Relaxed structures: GaSb/Al0.25Ga0.75As0.125Sb0.875 on GaSb(001)

Each layer is strained to the substrate's lattice, and an alloy is one quasirandom cell.

A superlattice of the two layers (Al6As3Ga42Sb45), relaxed in r2SCAN:
96
Lattice="8.6394 0 0 0 8.6394 0 0 0 36.4063" pbc="T T T"
Ga 8.638 0.099 0.718
Ga 8.635 4.215 0.703
Ga 4.32 0.004 0.813
Ga 4.324 4.313 0.804
Sb 2.137 0.02 2.291
Sb 6.502 0.02 2.293
Sb 2.136 4.297 2.279
Sb 6.503 4.297 2.288
Ga 2.158 2.162 3.834
Ga 6.482 2.16 3.838
Ga 2.131 6.476 3.793
Ga 6.509 6.477 3.797
Sb 4.32 6.478 5.305
Sb 0.001 2.16 5.361
Sb 4.319 2.161 5.355
Sb 0.001 6.478 5.356
Ga 0.001 -0.001 6.88
Ga 0.001 4.32 6.881
Ga 4.32 4.33 6.866
Ga 4.32 8.628 6.864
Sb 2.163 4.323 8.401
Sb 6.478 4.323 8.401
Sb 2.163 8.636 8.401
Sb 6.477 8.635 8.401
Ga 2.161 2.16 9.927
Ga 6.48 2.16 9.928
Ga 2.16 6.479 9.93
Ga 6.481 6.479 9.932
Sb 0.002 2.161 11.462
Sb 4.319 2.162 11.453
Sb 0.002 6.479 11.46
Sb 4.319 6.479 11.453
Ga 4.319 0 12.974
Ga 0.003 4.324 12.996
Ga 4.318 4.321 12.981
Ga 0.001 8.636 12.991
Sb 2.17 4.327 14.521
Sb 6.47 4.326 14.511
Sb 2.171 8.636 14.509
Sb 6.47 8.636 14.505
Ga 2.169 2.155 16.032
Ga 6.471 2.159 16.021
Ga 6.458 6.484 16.044
Ga 2.182 6.488 16.055
Sb 8.634 2.154 17.537
Sb 8.634 6.488 17.543
Sb 4.326 2.156 17.567
Sb 4.326 6.488 17.623
Ga 4.332 0.033 19.145
Al 8.623 0.003 19.091
Al 0 4.32 19.064
Ga 4.322 4.293 19.12
Sb 2.142 0.026 20.632
Sb 2.146 4.303 20.621
Sb 6.496 4.299 20.628
Sb 6.494 0.021 20.689
Ga 2.16 6.48 22.107
Ga 2.069 2.17 22.194
Ga 6.574 2.193 22.237
Ga 6.479 6.448 22.151
As 0.023 2.195 23.649
Sb 4.302 2.179 23.648
Sb 0.021 6.464 23.645
Sb 4.298 6.461 23.648
Al 0.009 0.12 25.034
Ga 4.318 0.005 25.126
Ga 0.084 4.235 25.128
Ga 4.213 4.313 25.197
Sb 2.151 0.015 26.605
Sb 6.493 0.017 26.606
As 2.141 4.291 26.593
Sb 6.48 4.303 26.601
Ga 2.171 2.254 28.045
Al 2.154 6.358 28.013
Ga 6.47 2.166 28.136
Ga 6.488 6.472 28.111
Sb 0.023 2.18 29.598
Sb 4.299 2.185 29.624
Sb 0.022 6.456 29.598
Sb 4.305 6.454 29.624
Ga 4.296 0.014 31.142
Al 0.027 8.637 31.108
Ga 4.323 4.305 31.194
Al 8.637 4.319 31.156
Sb 6.49 0.018 32.644
Sb 2.15 0.015 32.694
Sb 2.15 4.303 32.706
Sb 6.49 4.3 32.706
Ga 2.164 6.482 34.188
Ga 6.475 6.496 34.165
Ga 6.57 2.142 34.251
Ga 2.07 2.156 34.265
As 8.636 2.149 35.681
Sb 4.323 2.152 35.699
Sb 4.325 6.484 35.701
Sb 8.634 6.485 35.685
